Relaxed point defects in MgO2 (Pa-3)

Each is one defect in a periodic cell, named by the atoms that it adds and removes. Nearby atoms may have rearranged, and its site needn't be the most stable one. Unless it was free, the lattice is the bulk crystal's, which may come from another functional.

P in place of one O atom (Mg32O63P, charge -1), loosely relaxed in r2SCAN:
96
Lattice="9.6685 0 0 0 9.6685 0 0 0 9.6685" pbc="T T T"
Mg 9.604 4.834 0.113
O 2.854 9.192 0.311
O 9.157 1.978 0.416
O 7.647 4.371 0.425
O 2.925 4.472 0.396
O 4.417 6.811 0.402
O 9.232 6.83 0.4
O 7.688 9.211 0.434
O 3.279 1.842 1.278
O 1.281 3.234 1.833
O 1.978 6.848 1.916
O 5.258 9.275 1.925
O 6.85 1.914 1.975
O 5.329 4.43 1.987
O 6.842 6.821 1.952
O 0.426 9.17 1.971
Mg 2.551 9.388 2.316
P 2.392 2.37 2.385
Mg 7.353 4.888 2.431
Mg 9.615 7.128 2.413
Mg 4.913 7.263 2.368
Mg 7.233 9.607 2.434
Mg 9.386 2.336 2.538
Mg 5.022 2.465 2.508
Mg 2.504 5.016 2.464
O 9.308 5.181 2.662
O 4.521 5.36 2.833
O 2.912 7.558 2.849
O 9.201 0.324 2.853
O 4.469 0.385 2.932
O 7.552 2.849 2.912
O 7.668 7.678 2.851
O 1.87 1.266 3.274
O 3.249 3.254 3.251
O 6.809 0.4 4.418
O 1.988 5.329 4.431
O 6.81 5.265 4.412
O 0.43 7.646 4.364
O 5.26 7.695 4.4
O 5.358 2.832 4.523
O 0.394 2.926 4.458
Mg 9.627 4.905 4.669
Mg 4.828 4.828 4.827
Mg 7.24 7.264 4.834
Mg 0.143 9.614 4.825
Mg 7.264 2.365 4.911
Mg 2.434 7.35 4.891
Mg 4.665 9.624 4.911
Mg 2.464 2.508 5.02
O 2.664 9.296 5.199
O 9.28 1.924 5.251
O 4.427 1.988 5.332
O 7.698 4.399 5.257
O 4.416 6.807 5.265
O 9.221 6.832 5.264
O 7.728 9.231 5.263
O 2.834 4.521 5.36
O 6.819 1.954 6.837
O 0.401 4.419 6.806
O 5.261 4.415 6.807
O 1.952 6.837 6.823
O 6.814 6.816 6.814
O 0.402 9.236 6.829
O 5.266 9.22 6.834
O 1.916 1.98 6.85
Mg 2.414 9.615 7.137
Mg 9.605 2.431 7.225
Mg 7.259 4.835 7.236
Mg 9.645 7.24 7.248
Mg 7.251 9.648 7.235
Mg 2.368 4.911 7.265
Mg 4.832 7.24 7.262
Mg 4.884 2.435 7.355
O 2.842 2.91 7.573
O 4.368 0.429 7.65
O 9.207 0.435 7.688
O 7.679 2.853 7.659
O 4.399 5.261 7.697
O 9.229 5.266 7.717
O 2.849 7.663 7.681
O 7.678 7.68 7.678
O 1.969 0.427 9.171
O 6.826 0.403 9.234
O 0.306 2.859 9.187
O 6.831 5.271 9.218
O 0.433 7.689 9.208
O 5.263 7.725 9.23
O 5.195 2.674 9.299
O 1.921 5.255 9.277
Mg 2.31 2.556 9.412
Mg 4.827 0.131 9.614
Mg 7.13 2.417 9.609
Mg 4.907 4.67 9.626
Mg 2.43 7.227 9.606
Mg 7.235 7.255 9.645
Mg 9.654 9.659 9.657

P in place of one O atom (Mg32O63P, charge +1), loosely relaxed in r2SCAN:
96
Lattice="9.6685 0 0 0 9.6685 0 0 0 9.6685" pbc="T T T"
Mg 9.632 4.783 0.016
O 2.922 9.144 0.317
O 9.187 1.978 0.393
O 7.653 4.349 0.442
O 4.414 6.735 0.426
O 9.268 6.807 0.432
O 7.72 9.211 0.417
O 2.786 4.245 0.581
O 3.177 1.728 1.363
P 2.093 2.64 1.928
O 1.962 6.928 1.933
O 5.296 9.252 1.926
O 6.783 1.961 1.961
O 0.408 4.44 2.026
O 5.236 4.378 1.994
O 6.856 6.83 1.958
O 0.508 9.308 1.965
Mg 2.564 9.523 2.347
Mg 9.369 2.45 2.394
Mg 7.216 4.87 2.419
Mg 4.913 7.263 2.385
Mg 9.651 7.305 2.405
Mg 7.268 9.651 2.398
Mg 4.887 2.405 2.513
Mg 2.46 5.158 2.567
O 9.255 0.45 2.827
O 7.689 7.696 2.845
O 4.501 0.366 2.92
O 7.53 2.884 2.872
O 4.471 5.332 2.852
O 9.206 5.322 2.875
O 2.908 7.632 2.856
O 2.863 3.247 3.095
O 2.027 0.49 4.299
O 6.854 0.433 4.389
O 0.415 2.859 4.358
O 5.289 2.857 4.442
O 6.815 5.276 4.411
O 0.448 7.708 4.387
O 5.29 7.679 4.393
O 1.948 5.362 4.481
Mg 0.026 0.025 4.807
Mg 4.837 4.853 4.844
Mg 9.65 4.857 4.845
Mg 7.271 7.254 4.833
Mg 7.254 2.415 4.864
Mg 2.408 2.485 4.938
Mg 2.42 7.299 4.871
Mg 4.89 9.645 4.863
O 2.867 9.281 5.188
O 4.402 1.965 5.25
O 9.242 1.998 5.25
O 7.684 4.402 5.262
O 2.832 4.499 5.313
O 4.404 6.835 5.254
O 9.251 6.851 5.259
O 7.719 9.234 5.251
O 1.934 1.935 6.792
O 6.859 1.949 6.809
O 0.431 4.391 6.827
O 5.275 4.414 6.805
O 1.977 6.816 6.825
O 6.841 6.805 6.809
O 0.447 9.23 6.783
O 5.29 9.199 6.824
Mg 4.933 2.42 7.221
Mg 7.261 4.832 7.247
Mg 2.393 4.868 7.246
Mg 4.86 7.197 7.243
Mg 9.664 7.253 7.246
Mg 2.428 9.606 7.178
Mg 7.293 9.642 7.237
Mg 9.651 2.416 7.282
O 2.894 2.9 7.4
O 4.398 0.412 7.65
O 9.266 0.421 7.665
O 7.678 2.846 7.681
O 4.39 5.223 7.705
O 9.245 5.259 7.701
O 2.877 7.658 7.668
O 7.694 7.67 7.682
O 2.074 0.382 9.146
O 6.836 0.388 9.221
Mg 2.959 2.281 9.186
O 5.013 2.651 9.246
O 6.823 5.244 9.239
O 5.287 7.589 9.224
O 0.463 7.663 9.224
O 0.478 2.815 9.268
O 1.985 5.123 9.345
Mg 0.045 0.024 9.639
Mg 7.071 2.408 9.602
Mg 4.885 4.68 9.641
Mg 2.439 7.203 9.616
Mg 4.907 9.555 9.578
Mg 7.287 7.224 9.65

P in place of one O atom (Mg32O63P, atomic moments summing to 0.6 μB), loosely relaxed in r2SCAN:
96
Lattice="9.6685 0 0 0 9.6685 0 0 0 9.6685" pbc="T T T"
Mg 4.792 0.168 0.004
O 9.205 2 0.377
O 2.832 4.398 0.4
O 7.689 4.402 0.425
O 4.417 6.784 0.415
O 9.239 6.819 0.424
O 2.829 9.174 0.38
O 7.7 9.225 0.433
O 3.493 1.863 1.122
O 6.831 1.957 1.966
O 0.436 4.391 1.987
O 5.269 4.39 1.98
O 1.966 6.83 1.957
O 6.845 6.826 1.968
O 0.443 9.228 1.981
O 5.256 9.27 1.963
P 2.302 2.124 2.085
Mg 9.457 2.448 2.377
Mg 2.45 4.936 2.428
Mg 7.23 4.859 2.398
Mg 4.89 7.244 2.374
Mg 9.643 7.245 2.406
Mg 7.252 9.644 2.408
Mg 4.933 2.432 2.483
Mg 2.478 9.386 2.455
O 9.244 0.431 2.833
O 4.45 5.303 2.835
O 9.221 5.267 2.843
O 7.595 2.875 2.871
O 2.902 7.543 2.878
O 7.687 7.684 2.856
O 4.432 0.363 2.957
O 2.957 3.072 3.123
O 2.026 0.417 4.389
O 6.842 0.424 4.398
O 0.447 2.839 4.358
O 1.97 5.296 4.405
O 6.831 5.271 4.391
O 0.446 7.687 4.383
O 5.28 7.678 4.394
O 5.311 2.843 4.451
Mg 0.016 -0.001 4.817
Mg 0.004 4.84 4.821
Mg 4.835 4.842 4.82
Mg 7.257 7.249 4.839
Mg 7.259 2.41 4.857
Mg 2.431 7.231 4.865
Mg 4.869 9.647 4.89
Mg 2.45 2.452 4.959
O 9.25 1.981 5.228
O 4.44 1.973 5.297
O 7.699 4.405 5.251
O 2.839 4.476 5.299
O 4.423 6.823 5.275
O 9.25 6.827 5.254
O 2.869 9.206 5.282
O 7.706 9.231 5.267
O 1.942 1.952 6.824
O 6.867 1.963 6.797
O 0.442 4.403 6.805
O 5.278 4.435 6.775
O 1.966 6.839 6.813
O 6.829 6.824 6.818
O 0.438 9.238 6.802
O 5.277 9.225 6.849
Mg 9.634 2.42 7.22
Mg 7.247 4.836 7.243
Mg 2.417 4.904 7.223
Mg 9.659 7.258 7.247
Mg 2.419 9.626 7.241
Mg 4.927 2.44 7.293
Mg 4.855 7.244 7.281
Mg 7.261 9.661 7.266
O 2.891 2.91 7.473
O 7.714 2.86 7.638
O 4.381 0.438 7.665
O 9.246 0.434 7.67
O 4.411 5.261 7.673
O 9.237 5.266 7.663
O 2.86 7.672 7.671
O 7.695 7.687 7.68
O 1.978 0.409 9.206
O 5.25 2.748 9.187
O 0.416 2.858 9.192
O 1.963 5.266 9.212
O 6.84 5.286 9.23
O 0.44 7.679 9.228
O 6.819 0.421 9.252
Mg 2.442 2.506 9.286
O 5.252 7.72 9.254
Mg 7.139 2.445 9.593
Mg 4.881 4.667 9.614
Mg 2.441 7.222 9.628
Mg 0.002 0.002 9.658
Mg 9.653 4.836 9.653
Mg 7.237 7.266 9.652

Cu in place of one Mg atom (CuMg31O64, charge -1), loosely relaxed in r2SCAN:
96
Lattice="9.6685 0 0 0 9.6685 0 0 0 9.6685" pbc="T T T"
Mg 2.41 7.274 0.005
Cu 9.666 9.66 0.012
O 4.399 1.996 0.433
O 9.231 2.059 0.432
O 2.86 4.393 0.431
O 7.674 4.387 0.423
O 4.402 6.811 0.43
O 9.222 6.759 0.444
O 2.911 9.223 0.444
O 7.615 9.232 0.434
O 1.992 1.99 1.988
O 6.818 1.99 1.987
O 0.435 4.4 1.994
O 5.268 4.402 1.986
O 1.991 6.817 1.99
O 6.815 6.812 1.985
O 5.28 9.243 1.994
O 0.439 9.227 2.065
Mg 7.275 0.007 2.403
Mg 4.834 2.413 2.412
Mg 9.667 2.397 2.4
Mg 2.417 4.833 2.409
Mg 7.259 4.833 2.405
Mg 4.837 7.26 2.407
Mg 9.662 7.259 2.393
Mg 2.407 9.665 2.395
O 4.403 5.269 2.848
O 7.678 7.68 2.849
O 4.395 0.435 2.856
O 9.223 0.448 2.911
O 2.856 2.855 2.853
O 7.68 2.856 2.854
O 9.237 5.266 2.856
O 2.858 7.68 2.854
O 1.996 0.435 4.398
O 6.81 0.433 4.398
O 0.436 2.858 4.389
O 5.271 2.851 4.398
O 1.989 5.267 4.399
O 6.817 5.267 4.396
O 0.425 7.671 4.388
O 5.267 7.68 4.397
Mg -0.001 0 4.832
Mg 4.834 0 4.833
Mg 2.414 2.416 4.831
Mg 7.261 2.411 4.833
Mg 0.001 4.834 4.832
Mg 4.835 4.835 4.832
Mg 2.409 7.258 4.83
Mg 7.256 7.253 4.832
O 4.403 1.99 5.265
O 9.245 1.998 5.276
O 2.852 4.402 5.266
O 7.68 4.401 5.263
O 4.4 6.819 5.264
O 9.234 6.811 5.272
O 2.857 9.237 5.264
O 7.671 9.234 5.264
O 1.993 1.99 6.813
O 6.813 1.989 6.808
O 0.433 4.401 6.808
O 5.267 4.398 6.814
O 1.99 6.813 6.809
O 6.813 6.812 6.809
O 0.446 9.22 6.753
O 5.275 9.233 6.808
Mg 7.263 0.002 7.269
Mg 0.009 2.407 7.273
Mg 4.834 2.408 7.256
Mg 2.411 4.837 7.257
Mg 7.253 4.834 7.254
Mg 0.003 7.271 7.26
Mg 4.835 7.255 7.251
Mg 2.393 9.661 7.259
O 9.231 0.44 7.595
O 4.389 0.425 7.669
O 2.858 2.857 7.675
O 7.679 2.851 7.674
O 4.402 5.266 7.676
O 9.234 5.268 7.668
O 2.852 7.678 7.676
O 7.677 7.677 7.673
O 2.062 0.437 9.226
O 6.755 0.447 9.217
O 0.451 2.916 9.217
O 5.267 2.856 9.234
O 1.998 5.279 9.241
O 6.812 5.273 9.233
O 0.443 7.598 9.226
O 5.269 7.671 9.231
Mg 4.835 -0.001 9.665
Mg 2.396 2.406 9.662
Mg 7.263 2.391 9.657
Mg 0.001 4.835 9.666
Mg 4.836 4.833 9.665
Mg 7.272 7.263 9.666

Cu in place of one Mg atom (CuMg31O64, charge +3), loosely relaxed in r2SCAN:
96
Lattice="9.6685 0 0 0 9.6685 0 0 0 9.6685" pbc="T T T"
Mg 2.455 2.462 0.026
Mg 2.455 7.211 0.002
O 9.281 1.915 0.389
O 4.407 1.967 0.427
O 2.839 4.433 0.438
O 7.709 4.412 0.437
O 4.419 6.832 0.432
O 9.238 6.887 0.423
O 2.779 9.244 0.431
O 7.756 9.276 0.385
O 0.389 9.283 1.902
O 1.98 1.979 1.976
O 6.841 1.976 1.961
O 0.431 4.407 1.964
O 5.264 4.405 1.975
O 1.966 6.838 1.973
O 6.835 6.838 1.962
O 5.256 9.229 1.958
Mg 4.845 2.432 2.42
Mg 2.424 4.844 2.431
Mg 7.238 4.833 2.425
Mg 4.835 7.24 2.427
Mg 2.463 0.03 2.451
Mg 7.21 0.004 2.453
Mg 0.031 2.454 2.459
Mg 9.663 7.212 2.455
O 4.435 0.439 2.836
O 9.244 0.432 2.769
O 2.843 2.843 2.839
O 7.705 2.834 2.827
O 9.234 5.249 2.836
O 4.407 5.264 2.844
O 2.83 7.706 2.83
O 7.693 7.703 2.827
O 1.965 0.431 4.404
O 6.832 0.433 4.417
O 0.439 2.837 4.431
O 5.266 2.845 4.402
O 1.979 5.264 4.404
O 6.824 5.261 4.401
O 0.44 7.709 4.408
O 5.263 7.689 4.401
Mg 0 0 4.83
Mg 4.835 0 4.831
Mg 2.434 2.423 4.839
Mg 7.242 2.429 4.832
Mg 0.001 4.834 4.832
Mg 4.834 4.834 4.832
Mg 2.428 7.239 4.829
Mg 7.237 7.244 4.822
O 9.231 6.831 5.232
O 2.838 9.234 5.247
O 4.407 1.979 5.262
O 9.23 1.959 5.255
O 2.846 4.406 5.263
O 7.69 4.403 5.26
O 4.404 6.824 5.261
O 7.704 9.236 5.26
O 1.977 1.965 6.835
O 6.84 1.962 6.83
O 0.437 4.419 6.826
O 5.263 4.403 6.819
O 1.965 6.833 6.834
O 6.827 6.826 6.824
O 5.235 9.228 6.826
O 0.425 9.236 6.891
Mg 4.836 2.427 7.236
Mg 0.007 2.457 7.209
Mg 2.433 4.835 7.239
Mg 7.246 4.824 7.233
Mg 4.825 7.235 7.243
Mg 9.641 7.215 7.205
Mg 7.206 9.639 7.212
Mg 2.458 9.662 7.212
O 4.413 0.439 7.705
O 2.835 2.829 7.701
O 7.704 2.83 7.688
O 4.407 5.262 7.688
O 9.24 5.261 7.698
O 2.829 7.691 7.7
O 7.689 7.689 7.687
O 9.28 0.387 7.757
O 6.892 0.424 9.233
O 0.433 2.778 9.241
O 5.251 2.838 9.23
O 6.831 5.234 9.226
O 1.962 5.255 9.227
O 5.264 7.703 9.235
O 1.915 0.391 9.28
O 0.389 7.751 9.275
Mg 7.216 7.205 9.638
Cu 0.002 -0.001 9.662
Mg 4.835 0.001 9.666
Mg 7.215 2.457 9.658
Mg 0 4.833 9.665
Mg 4.835 4.835 9.666

Cu in place of one Mg atom (CuMg31O64, charge -3, atomic moments summing to 3.6 μB), loosely relaxed in r2SCAN:
96
Lattice="9.6685 0 0 0 9.6685 0 0 0 9.6685" pbc="T T T"
Mg 4.823 0.008 0.001
Cu 9.614 0.005 0.035
Mg 2.328 2.408 0.017
Mg 7.278 2.377 0.006
Mg 2.443 7.279 0.012
O 4.388 2.002 0.428
O 2.867 4.44 0.426
O 7.698 4.394 0.421
O 4.409 6.812 0.431
O 9.273 6.819 0.441
O 2.891 9.216 0.416
O 9.032 1.717 0.545
O 7.529 9.203 0.496
O 1.84 1.823 1.819
O 6.748 2.003 2.026
O 0.43 4.399 1.977
O 5.287 4.435 1.97
O 1.989 6.808 1.996
O 6.83 6.808 1.966
O 5.263 9.251 1.996
O 0.387 9.166 2.073
Mg 0.031 2.336 2.32
Mg 2.379 0.049 2.378
Mg 7.252 0.028 2.424
Mg 4.767 2.453 2.445
Mg 2.447 4.791 2.435
Mg 7.264 4.811 2.389
Mg 9.651 7.229 2.425
Mg 4.848 7.276 2.398
O 7.687 2.833 2.848
O 4.462 5.332 2.839
O 9.231 5.265 2.842
O 2.846 7.705 2.839
O 4.383 0.432 2.863
O 9.211 0.373 2.931
O 7.664 7.673 2.864
O 3.035 3.053 3.045
O 6.821 5.208 4.337
O 1.992 0.437 4.406
O 6.821 0.429 4.409
O 0.427 2.843 4.373
O 1.976 5.298 4.418
O 0.427 7.681 4.397
O 5.238 7.694 4.375
O 5.333 2.841 4.459
Mg 4.837 0.002 4.833
Mg 7.285 2.401 4.843
Mg 2.446 2.456 4.783
Mg -0.001 4.831 4.809
Mg 4.828 4.826 4.826
Mg 2.395 7.263 4.826
Mg 0.005 0.005 4.856
Mg 7.218 7.216 4.878
O 7.695 4.38 5.227
O 4.345 6.824 5.203
O 4.437 1.973 5.285
O 9.254 1.999 5.286
O 2.836 4.472 5.322
O 9.233 6.818 5.267
O 2.857 9.231 5.262
O 7.679 9.223 5.273
O 6.633 6.63 6.631
O 2.029 1.996 6.774
O 6.835 1.959 6.825
O 5.221 4.346 6.814
O 0.43 4.455 6.762
O 1.965 6.834 6.831
O 5.278 9.228 6.809
O 0.467 9.256 6.79
Mg 2.428 0.005 7.231
Mg 7.232 4.876 7.213
Mg 4.877 7.214 7.213
Mg 4.852 2.392 7.26
Mg 0.044 2.463 7.293
Mg 2.392 4.826 7.285
Mg 9.625 7.302 7.277
Mg 7.29 9.619 7.298
O 9.293 0.49 7.63
O 9.235 5.301 7.647
O 4.405 0.421 7.67
O 2.899 2.843 7.651
O 7.68 2.864 7.673
O 4.385 5.23 7.685
O 2.874 7.684 7.669
O 7.857 7.846 7.845
O 0.578 3.039 9.067
O 2.05 0.385 9.176
O 5.286 2.844 9.237
O 2.028 5.339 9.239
O 6.822 5.257 9.229
O 5.255 7.677 9.219
O 6.751 0.421 9.252
O 0.469 7.748 9.311
Mg 0.032 4.81 9.633
Mg 7.271 7.261 9.605
Mg 4.84 4.823 9.66

Cu in place of one Mg atom (CuMg31O64, charge -2, atomic moments summing to 0.8 μB), relaxed in r2SCAN:
96
Lattice="9.6685 0 0 0 9.6685 0 0 0 9.6685" pbc="T T T"
Cu -0.001 0.004 0
Mg 2.465 2.473 0.034
Mg 7.28 2.46 0.02
O 4.447 1.929 0.435
O 9.3 1.87 0.407
O 4.379 6.857 0.428
O 9.209 6.892 0.427
O 2.857 9.22 0.429
O 7.643 9.217 0.418
O 7.907 4.216 0.589
O 3.048 4.256 0.579
O 1.99 1.968 2.017
O 6.826 1.964 2.015
O 0.499 4.407 2.034
O 5.327 4.409 2.038
O 1.994 6.828 1.988
O 6.832 6.821 1.988
O 5.277 9.231 1.994
O 0.452 9.22 2.071
Mg 2.426 0 2.409
Mg 7.266 -0.001 2.407
Mg -0.001 2.43 2.396
Mg 4.834 2.439 2.396
Mg 2.476 4.812 2.361
Mg 7.309 4.804 2.355
Mg 0.002 7.243 2.408
Mg 4.844 7.239 2.398
O 4.409 0.436 2.85
O 2.863 7.693 2.85
O 9.236 0.444 2.878
O 2.86 2.801 2.906
O 7.696 2.794 2.908
O 4.437 5.273 2.877
O 9.274 5.27 2.87
O 7.692 7.694 2.85
O 1.991 0.435 4.405
O 6.814 0.429 4.398
O 0.427 2.847 4.398
O 5.259 2.839 4.405
O 1.995 5.262 4.384
O 6.829 5.257 4.381
O 0.431 7.685 4.387
O 5.268 7.69 4.385
Mg 0.001 -0.001 4.833
Mg 4.836 -0.001 4.832
Mg 0.001 4.835 4.831
Mg 4.834 4.833 4.832
Mg 2.421 7.248 4.81
Mg 7.259 7.244 4.811
Mg 2.411 2.425 4.851
Mg 7.247 2.417 4.853
O 4.4 1.977 5.278
O 9.24 1.984 5.275
O 2.841 4.41 5.283
O 7.676 4.405 5.279
O 4.409 6.827 5.258
O 9.243 6.822 5.263
O 2.857 9.237 5.265
O 7.68 9.232 5.258
O 1.979 1.976 6.813
O 6.804 1.97 6.811
O 0.398 4.398 6.789
O 5.228 4.396 6.788
O 1.975 6.874 6.756
O 6.811 6.865 6.755
O 0.436 9.224 6.787
O 5.262 9.231 6.813
Mg 2.406 0 7.256
Mg 4.827 2.428 7.265
Mg 9.667 2.427 7.254
Mg 2.357 4.865 7.31
Mg 7.195 4.852 7.302
Mg 0.001 7.238 7.266
Mg 4.839 7.227 7.267
Mg 7.247 9.666 7.253
O 9.221 0.448 7.595
O 4.338 5.26 7.626
O 9.172 5.262 7.623
O 2.846 7.703 7.648
O 7.679 7.698 7.646
O 4.394 0.436 7.668
O 2.839 2.849 7.676
O 7.674 2.836 7.671
O 6.625 5.412 9.084
O 1.76 5.456 9.073
O 6.809 0.45 9.234
O 2.024 0.453 9.243
O 0.467 2.776 9.235
O 5.291 2.809 9.236
O 5.223 7.737 9.229
O 0.372 7.804 9.256
Mg 2.391 7.213 9.642
Mg 7.209 7.193 9.629
Mg 4.833 -0.001 9.666
Mg 4.838 4.833 9.667
Mg 9.667 4.833 9.662

Cu in place of one Mg atom (CuMg31O64, charge +2, atomic moments summing to 1 μB), loosely relaxed in r2SCAN:
96
Lattice="9.6685 0 0 0 9.6685 0 0 0 9.6685" pbc="T T T"
Mg 2.437 2.444 0.017
Mg 2.44 7.23 0.005
O 9.275 1.923 0.4
O 4.405 1.973 0.43
O 2.844 4.421 0.436
O 7.7 4.405 0.434
O 4.415 6.826 0.431
O 9.24 6.864 0.426
O 2.801 9.244 0.43
O 7.753 9.269 0.39
O 0.407 9.263 1.941
O 1.987 1.981 1.979
O 6.834 1.981 1.967
O 0.431 4.399 1.97
O 5.267 4.403 1.978
O 1.977 6.827 1.979
O 6.831 6.831 1.967
O 5.266 9.232 1.965
Mg 2.44 0.014 2.437
Mg 7.241 0.005 2.439
Mg 0.019 2.427 2.443
Mg 4.844 2.423 2.418
Mg 2.422 4.839 2.425
Mg 7.248 4.834 2.419
Mg 4.837 7.246 2.421
Mg 9.665 7.235 2.437
O 4.424 0.434 2.84
O 9.245 0.431 2.815
O 2.848 2.845 2.843
O 7.696 2.842 2.834
O 4.41 5.264 2.846
O 9.24 5.256 2.84
O 2.839 7.692 2.841
O 7.686 7.694 2.838
O 1.979 0.431 4.402
O 6.825 0.432 4.409
O 0.438 2.844 4.416
O 5.268 2.846 4.401
O 1.986 5.264 4.404
O 6.823 5.262 4.4
O 0.438 7.694 4.402
O 5.265 7.684 4.401
Mg 0.002 -0.001 4.832
Mg 2.427 2.418 4.837
Mg 7.251 2.419 4.83
Mg 0.002 4.833 4.832
Mg 4.836 4.833 4.832
Mg 2.422 7.246 4.833
Mg 7.246 7.248 4.826
Mg 4.837 9.667 4.832
O 9.234 6.823 5.247
O 4.408 1.983 5.264
O 9.235 1.974 5.261
O 2.85 4.403 5.265
O 7.687 4.401 5.261
O 4.405 6.82 5.263
O 2.848 9.234 5.255
O 7.694 9.235 5.262
O 1.987 1.972 6.825
O 6.834 1.973 6.823
O 0.433 4.409 6.824
O 5.264 4.401 6.818
O 1.977 6.824 6.83
O 6.825 6.819 6.82
O 0.428 9.236 6.849
O 5.249 9.232 6.824
Mg 0.008 2.431 7.227
Mg 4.836 2.419 7.244
Mg 2.425 4.831 7.246
Mg 7.251 4.826 7.24
Mg 4.831 7.243 7.247
Mg 9.654 7.239 7.22
Mg 2.432 9.66 7.225
Mg 7.234 9.65 7.227
O 4.407 0.434 7.698
O 9.266 0.403 7.721
O 2.843 2.834 7.697
O 7.695 2.838 7.686
O 4.407 5.262 7.686
O 9.242 5.266 7.694
O 2.839 7.685 7.696
O 7.686 7.683 7.684
O 6.873 0.424 9.234
O 0.432 2.798 9.239
O 5.259 2.841 9.233
O 6.828 5.245 9.229
O 1.972 5.26 9.231
O 5.268 7.694 9.235
O 1.921 0.398 9.273
O 0.396 7.74 9.266
Mg 7.236 7.223 9.647
Mg 4.837 -0.001 9.666
Mg 7.233 2.437 9.66
Mg 0.002 4.831 9.667
Mg 4.835 4.834 9.667
Cu 0.004 9.666 9.663

Rb in place of one Mg atom (Mg31O64Rb, charge -1), loosely relaxed in r2SCAN:
96
Lattice="9.6685 0 0 0 9.6685 0 0 0 9.6685" pbc="T T T"
Mg 2.477 2.441 0.015
Mg -0.001 4.83 -0.001
Mg 2.443 7.22 0.014
O 7.628 4.435 0.386
O 4.396 6.795 0.439
O 4.47 2.013 0.472
O 9.142 2.461 0.53
O 2.904 4.366 0.466
O 9.185 6.778 0.463
O 7.226 9.136 0.522
O 2.888 9.2 0.484
O 1.992 1.99 1.988
O 6.832 2.006 1.987
O 5.276 4.403 1.99
O 0.475 4.469 2.01
O 1.99 6.83 2.003
O 6.806 6.797 1.982
O 5.235 9.278 2.035
Mg 7.222 0.017 2.44
Mg 4.85 2.424 2.437
Mg 0.018 2.474 2.438
Mg 2.441 4.849 2.421
Mg 7.259 4.829 2.398
Mg 9.651 7.222 2.444
Mg 4.842 7.268 2.406
O 0.533 9.141 2.449
Mg 2.442 0.016 2.473
O 7.664 7.679 2.835
O 4.368 0.469 2.901
O 9.204 0.484 2.886
O 2.857 2.857 2.855
O 7.684 2.865 2.869
O 4.415 5.274 2.852
O 9.226 5.271 2.872
O 2.872 7.683 2.861
O 6.795 0.442 4.393
O 0.469 2.903 4.363
O 5.275 2.854 4.412
O 1.994 5.274 4.402
O 6.814 5.253 4.392
O 0.392 7.628 4.432
O 5.266 7.674 4.389
O 2.011 0.473 4.466
Mg 2.424 2.439 4.845
Mg 7.268 2.409 4.838
Mg 0.001 4.835 4.832
Mg 4.835 4.835 4.832
Mg 7.246 7.228 4.816
Mg 2.402 7.258 4.825
Mg 0 9.667 4.833
Mg 4.835 9.667 4.83
O 9.278 2.038 5.231
O 7.658 9.194 5.196
O 4.404 1.994 5.273
O 2.856 4.413 5.271
O 7.676 4.392 5.262
O 4.395 6.814 5.251
O 9.201 6.765 5.301
O 2.875 9.226 5.268
O 2.006 1.988 6.827
O 6.798 1.983 6.802
O 0.442 4.396 6.791
O 5.254 4.393 6.81
O 1.986 6.805 6.794
O 6.812 6.809 6.807
O 0.469 9.183 6.778
O 5.304 9.198 6.759
O 9.136 0.525 7.213
Mg 0.017 2.443 7.217
Mg 7.228 4.819 7.243
Mg 4.821 7.244 7.226
Mg 9.652 7.194 7.227
Mg 7.228 9.649 7.192
Mg 2.45 9.651 7.221
Mg 4.828 2.4 7.256
Mg 2.41 4.841 7.265
O 4.437 0.39 7.625
O 7.679 2.837 7.66
O 2.863 2.871 7.681
O 9.196 5.198 7.656
O 4.393 5.264 7.671
O 2.839 7.664 7.677
O 7.677 7.675 7.673
O 2.461 0.531 9.139
O 0.524 7.226 9.134
O 6.781 0.465 9.181
O 0.487 2.884 9.197
O 5.272 2.874 9.223
O 6.763 5.304 9.196
O 5.201 7.658 9.193
O 2.037 5.233 9.276
Mg 7.223 2.446 9.648
Mg 7.197 7.229 9.648
Rb 0.005 0.008 9.664
Mg 4.834 0.001 9.665
Mg 4.834 4.835 9.665
